Relaxed structures: Sr2RuTlO6

In Sr2RuTlO6, one Sr atom in 6 was replaced by Ba or La. All runs used one cell of 30 atoms, in which the atoms and the lattice relaxed.

Sr2RuTlO6 (C2/m), spin-polarized, not the ground state, relaxed in r2SCAN:
{"group": "C2/m", "cell": {"a": 9.897, "b": 5.733, "c": 5.855, "beta": 124.78}, "sites": [["O", "4i", 0.23, 0.5, 0.8203], ["O", "8j", 0.0524, 0.2623, 0.3225], ["Ru", "2d", 0, 0.5, 0.5], ["Sr", "4i", 0.2467, 0, 0.7349], ["Tl", "2a", 0, 0, 0]]}

Sr2RuTlO6 (C2/m), spin-polarized, not the ground state, relaxed in PBEsol:
{"group": "C2/m", "cell": {"a": 9.833, "b": 5.706, "c": 5.842, "beta": 124.43}, "sites": [["O", "4i", 0.2277, 0.5, 0.8238], ["O", "8j", 0.0569, 0.2622, 0.3282], ["Ru", "2d", 0, 0.5, 0.5], ["Sr", "4i", 0.2459, 0, 0.732], ["Tl", "2a", 0, 0, 0]]}

Sr2RuTlO6 (C2/m), spin-polarized, not the ground state, relaxed in HISS:
{"group": "C2/m", "cell": {"a": 9.825, "b": 5.691, "c": 5.778, "beta": 124.96}, "sites": [["O", "4i", 0.2311, 0.5, 0.815], ["O", "8j", 0.0476, 0.2633, 0.317], ["Ru", "2d", 0, 0.5, 0.5], ["Sr", "4i", 0.2474, 0, 0.7368], ["Tl", "2a", 0, 0, 0]]}

Ba substituting for Sr in Sr2RuTlO6 (C2/m), 1 in 6, spin-polarized, not the ground state, relaxed in r2SCAN:
30
Lattice="-3.3596 0 4.777 6.6023 0 4.7692 -4.9809 8.6982 0.0039" pbc="T T T"
O -0.553 1.71 1.323
Sr -3.34 5.668 1.309
O -0.672 4.418 1.702
Ru -1.696 2.915 2.396
O -2.734 1.43 3.104
O 2.352 1.441 3.269
O -2.629 7.257 3.273
O -2.885 4.126 3.391
Ba -0.01 0 3.489
Sr -0.005 5.982 3.564
O 4.602 0 3.877
O -0.476 2.789 3.919
O -5.457 5.909 3.923
Tl -3.315 0 4.745
Tl 1.587 2.946 4.792
Tl -3.393 5.753 4.796
O 3.671 3.049 5.645
O -1.31 5.649 5.649
O -1.353 0 5.739
Sr 3.212 0 5.921
Sr -1.718 3.03 6.082
O 1.068 6.988 6.096
O 1.078 1.328 6.229
O -3.903 7.37 6.233
O 0.949 4.28 6.475
Ru -0.027 0 7.142
Ru -0.074 5.783 7.169
O -1.113 7.268 7.877
O -1.264 4.572 8.164
Sr 1.616 2.716 8.337

Ba substituting for Sr in Sr2RuTlO6 (C2/m), 1 in 6, spin-polarized, not the ground state, relaxed in PBEsol:
30
Lattice="-3.3385 0 4.7682 6.5642 0 4.7628 -4.9514 8.6742 0.0027" pbc="T T T"
O -0.523 1.716 1.336
Sr -3.322 5.634 1.324
O -0.646 4.408 1.746
Ru -1.684 2.904 2.395
O -2.738 1.419 3.06
O 2.316 1.437 3.234
O -2.635 7.237 3.237
O -2.894 4.099 3.373
Ba -0.006 0 3.46
Sr 0.002 5.996 3.555
O 4.553 0 3.889
O -0.507 2.742 3.937
O -5.459 5.933 3.94
Tl -3.284 0 4.734
Tl 1.572 2.944 4.788
Tl -3.38 5.73 4.791
O 3.68 3.063 5.617
O -1.271 5.611 5.619
O -1.305 0 5.693
Sr 3.183 0 5.907
Sr -1.709 3.04 6.09
O 1.09 6.958 6.102
O 1.098 1.322 6.237
O -3.854 7.353 6.24
O 0.967 4.266 6.511
Ru -0.027 0 7.125
Ru -0.071 5.77 7.161
O -1.125 7.255 7.825
O -1.281 4.575 8.138
Sr 1.615 2.678 8.32

Ba substituting for Sr in Sr2RuTlO6 (C2/m), 1 in 6, spin-polarized, not the ground state, relaxed in HISS:
30
Lattice="-3.3288 0 4.7176 6.5503 0 4.7159 -4.9395 8.6128 0.0009" pbc="T T T"
O -0.584 1.667 1.311
Sr -3.314 5.633 1.271
O -0.676 4.351 1.622
Ru -1.679 2.887 2.361
O -2.688 1.435 3.113
O 2.349 1.415 3.261
O -2.814 4.108 3.348
O -2.591 7.198 3.261
Ba -0.012 0 3.469
Sr -0.007 5.885 3.518
O 4.584 0 3.81
O -0.436 2.795 3.838
O -5.375 5.817 3.838
Tl -3.293 0 4.69
Tl 1.584 2.906 4.731
Tl -3.356 5.706 4.732
O 3.621 2.994 5.606
O -1.319 5.618 5.607
O -1.37 0 5.706
Sr 3.199 0 5.868
Sr -1.703 2.98 5.988
O 1.027 6.946 6.028
O 1.036 1.316 6.141
O -3.903 7.296 6.142
O 0.935 4.261 6.339
Ru -0.025 0 7.065
Ru -0.068 5.726 7.078
O -1.078 7.178 7.83
O -1.204 4.504 8.064
Sr 1.604 2.727 8.234

La substituting for Sr in Sr2RuTlO6 (C2/m), 1 in 6, spin-polarized, not the ground state, relaxed in r2SCAN:
30
Lattice="-3.3327 0 4.8233 6.5681 0 4.8285 -4.9504 8.6372 -0.0026" pbc="T T T"
Sr -3.317 5.915 1.251
O -0.463 4.107 1.46
O -0.553 1.385 1.702
Ru -1.657 2.868 2.396
Ru 3.274 0 2.452
O -2.707 4.334 3.109
O 2.048 1.306 3.301
O -2.809 1.576 3.344
O -2.903 7.331 3.298
Sr 0.009 5.629 3.5
La -0.007 0 3.609
O 4.408 0 4.003
O -0.44 2.888 3.97
O -5.39 5.749 3.967
Tl 6.478 0 4.824
Tl 1.679 2.921 4.825
Tl -3.271 5.716 4.823
O -1.267 0 5.648
O -1.2 5.944 5.648
O 3.751 2.693 5.651
Sr -1.7 2.722 6.077
Sr 3.222 0 6.168
O 1.155 4.53 6.286
O 0.991 1.401 6.424
O -3.959 7.236 6.422
O 1.065 7.252 6.527
Ru -0.039 5.769 7.221
O -1.089 4.303 7.935
O -1.192 7.061 8.17
Sr 1.627 3.008 8.326

La substituting for Sr in Sr2RuTlO6 (C2/m), 1 in 6, spin-polarized, not the ground state, relaxed in PBEsol:
30
Lattice="-3.3021 0 4.8232 6.5327 0 4.8457 -4.9174 8.5876 -0.0113" pbc="T T T"
Sr -3.289 5.901 1.262
O -0.424 4.078 1.492
O -0.531 1.371 1.716
Ru -1.64 2.845 2.393
Ru 3.252 0 2.464
O -2.693 4.311 3.082
O 2.022 1.296 3.299
O -2.817 1.563 3.311
O -2.896 7.292 3.287
Sr 0.017 5.594 3.487
La -0.005 0 3.61
O 4.357 0 4.026
O -0.459 2.839 3.985
O -5.377 5.749 3.973
Tl 6.437 0 4.835
Tl 1.679 2.912 4.836
Tl -3.239 5.676 4.825
O 3.77 2.668 5.649
O -1.147 5.92 5.638
O -1.229 0 5.651
Sr -1.674 2.687 6.096
Sr 3.202 0 6.188
O 1.191 4.51 6.327
O -3.909 7.188 6.446
O 1.008 1.399 6.457
O 1.085 7.216 6.55
Ru -0.025 5.742 7.228
O -1.077 4.276 7.916
O -1.202 7.025 8.146
Sr 1.632 2.994 8.322
